Relaxed structures from a DFT study of Sn on Si's site next to interstitial Na in Si (Fd-3m)

They can include metastable forms, forms that only their symmetry keeps from distorting, and reference structures, such as a clean host or a free molecule. Many lattices were held, and may come from another functional. Learned potentials proposed many of the starting structures, and made any amorphous part.

A supercell with the defect (1 Na, 215 Si and 1 Sn atoms, charge +1), relaxed in r2SCAN:
217
Lattice="16.3327 0 0 0 0 16.3327 0 -16.3327 0" pbc="T T T"
Si 11.553 -15.652 0.697
Si 0.681 -15.649 0.693
Si 6.149 -15.647 0.704
Si 3.406 -12.921 0.69
Si 8.847 -12.927 0.683
Si 14.287 -12.927 0.686
Si 0.681 -10.192 0.702
Si 6.125 -10.208 0.681
Si 11.566 -10.209 0.683
Si 3.405 -7.487 0.683
Si 8.845 -7.488 0.683
Si 14.284 -7.498 0.696
Si 0.678 -4.78 0.703
Si 6.127 -4.765 0.682
Si 11.556 -4.769 0.693
Si 3.409 -2.042 0.693
Si 8.847 -2.043 0.685
Si 14.287 -2.043 0.691
Si 4.768 -14.288 2.045
Si 10.201 -14.287 2.048
Si 15.65 -14.286 2.046
Si 2.043 -11.564 2.047
Si 7.486 -11.566 2.041
Si 12.927 -11.567 2.044
Si 4.767 -8.847 2.04
Si 10.207 -8.847 2.042
Si 2.046 -6.133 2.05
Si 7.487 -6.126 2.042
Si 12.926 -6.126 2.045
Si 4.77 -3.405 2.046
Si 10.203 -3.403 2.046
Si 15.65 -3.405 2.047
Si 2.045 -0.68 2.047
Si 12.924 -0.679 2.046
Si 15.65 -8.844 2.056
Si 7.497 -0.682 2.052
Si 3.406 -15.651 3.403
Si 14.288 -15.651 3.402
Si 8.847 -15.65 3.402
Si 0.68 -12.927 3.402
Si 6.127 -12.927 3.402
Si 11.566 -12.927 3.403
Si 3.407 -10.208 3.4
Si 8.847 -10.208 3.403
Si 14.287 -10.208 3.405
Si 0.68 -7.486 3.403
Si 6.127 -7.488 3.401
Si 11.566 -7.488 3.405
Si 3.406 -4.766 3.402
Si 8.847 -4.767 3.403
Si 14.287 -4.766 3.403
Si 0.68 -2.043 3.403
Si 6.129 -2.043 3.403
Si 11.564 -2.043 3.402
Si 2.045 -8.844 4.748
Si 2.046 -14.286 4.758
Si 7.494 -14.287 4.755
Si 12.927 -14.288 4.759
Si 4.768 -11.566 4.76
Si 10.209 -11.566 4.763
Si 15.652 -11.564 4.757
Si 7.487 -8.847 4.762
Si 12.928 -8.848 4.764
Si 4.768 -6.126 4.759
Si 10.208 -6.126 4.763
Si 15.649 -6.133 4.755
Si 2.044 -3.404 4.757
Si 7.491 -3.403 4.758
Si 12.924 -3.405 4.758
Si 4.771 -0.678 4.758
Si 10.198 -0.682 4.752
Si 15.65 -0.68 4.758
Si 6.142 -15.651 6.108
Si 0.68 -15.649 6.111
Si 11.545 -15.647 6.101
Si 3.406 -12.926 6.118
Si 8.847 -12.927 6.122
Si 14.288 -12.921 6.115
Si 0.68 -10.191 6.103
Si 6.127 -10.209 6.122
Si 11.568 -10.208 6.124
Si 3.409 -7.497 6.11
Si 8.848 -7.488 6.123
Si 14.288 -7.487 6.122
Si 0.683 -4.78 6.103
Si 6.137 -4.768 6.113
Si 11.567 -4.765 6.123
Si 3.407 -2.042 6.114
Si 8.846 -2.043 6.12
Si 14.284 -2.042 6.112
Si 15.64 -3.433 7.448
Si 12.89 -0.685 7.444
Si 4.792 -14.286 7.457
Si 10.204 -14.288 7.482
Si 15.661 -14.274 7.464
Si 7.49 -11.566 7.481
Si 12.929 -11.567 7.484
Si 2.047 -11.537 7.453
Si 4.769 -8.847 7.48
Si 10.209 -8.848 7.483
Si 15.65 -8.849 7.478
Si 2.037 -6.149 7.461
Si 7.49 -6.126 7.482
Si 12.926 -6.129 7.48
Si 4.786 -3.396 7.463
Si 10.204 -3.405 7.479
Si 2.05 -0.67 7.467
Si 7.491 -0.678 7.479
Si 8.847 -15.651 8.843
Si 3.441 -15.648 8.808
Si 14.208 -15.599 8.763
Si 0.682 -12.881 8.804
Si 6.132 -12.926 8.843
Si 11.559 -12.921 8.843
Si 3.408 -10.203 8.841
Si 8.849 -10.208 8.843
Si 14.289 -10.207 8.845
Si 0.682 -7.497 8.84
Si 6.139 -7.497 8.84
Si 11.567 -7.488 8.844
Si 3.468 -4.831 8.781
Si 8.848 -4.766 8.843
Si 14.286 -4.771 8.842
Si 0.679 -2.075 8.77
Si 6.135 -2.042 8.842
Si 11.556 -2.042 8.84
Si 15.489 -0.702 10.045
Si 2.17 -14.154 10.08
Si 2.125 -3.499 10.125
Si 7.491 -14.286 10.204
Si 12.91 -14.274 10.215
Si 10.203 -11.564 10.207
Si 15.653 -11.561 10.208
Si 4.797 -11.537 10.203
Si 2.045 -8.849 10.204
Si 7.501 -8.844 10.205
Si 12.923 -8.849 10.205
Si 4.789 -6.149 10.213
Si 10.2 -6.134 10.204
Si 15.639 -6.147 10.195
Si 7.492 -3.405 10.205
Si 12.893 -3.434 10.195
Si 4.782 -0.67 10.2
Si 10.203 -0.68 10.205
Si 6.138 -15.649 11.569
Si 11.556 -15.649 11.568
Sn 0.682 -15.538 11.566
Si 3.445 -12.881 11.567
Si 8.847 -12.927 11.569
Si 14.249 -12.882 11.571
Si 0.68 -10.202 11.569
Si 6.146 -10.191 11.57
Si 11.547 -10.192 11.568
Si 3.409 -7.497 11.568
Si 8.846 -7.485 11.569
Si 14.284 -7.498 11.571
Si 0.68 -4.827 11.57
Si 6.147 -4.78 11.567
Si 11.546 -4.78 11.571
Si 3.479 -2.074 11.57
Si 14.214 -2.076 11.569
Na 0.679 -2.039 11.569
Si 8.847 -2.043 11.569
Si 4.785 -14.274 12.921
Si 10.204 -14.286 12.933
Si 2.041 -11.56 12.929
Si 7.492 -11.564 12.93
Si 12.898 -11.537 12.934
Si 4.771 -8.849 12.932
Si 10.193 -8.844 12.932
Si 15.649 -8.85 12.933
Si 2.055 -6.147 12.943
Si 7.494 -6.133 12.933
Si 12.905 -6.15 12.924
Si 4.801 -3.433 12.942
Si 10.202 -3.405 12.932
Si 7.492 -0.68 12.932
Si 12.912 -0.671 12.937
Si 15.568 -3.502 13.014
Si 15.527 -14.157 13.055
Si 2.204 -0.701 13.093
Si 8.848 -15.651 14.294
Si 14.254 -15.65 14.328
Si 0.679 -12.882 14.333
Si 6.135 -12.921 14.295
Si 11.563 -12.927 14.295
Si 3.405 -10.207 14.293
Si 8.845 -10.208 14.296
Si 14.285 -10.204 14.297
Si 0.679 -7.498 14.298
Si 6.127 -7.488 14.294
Si 11.554 -7.498 14.298
Si 3.408 -4.771 14.296
Si 8.846 -4.766 14.295
Si 6.137 -2.042 14.298
Si 11.559 -2.043 14.296
Si 3.487 -15.599 14.374
Si 14.224 -4.833 14.358
Si 0.681 -2.076 14.367
Si 2.034 -14.274 15.672
Si 7.49 -14.288 15.655
Si 12.904 -14.287 15.678
Si 4.765 -11.567 15.653
Si 10.205 -11.567 15.655
Si 15.649 -11.538 15.684
Si 2.045 -8.849 15.659
Si 7.486 -8.848 15.654
Si 12.925 -8.847 15.657
Si 4.769 -6.129 15.656
Si 10.204 -6.126 15.655
Si 15.658 -6.15 15.678
Si 2.054 -3.434 15.689
Si 7.491 -3.405 15.658
Si 12.908 -3.397 15.674
Si 4.805 -0.685 15.692
Si 10.204 -0.679 15.658
Si 15.645 -0.671 15.67
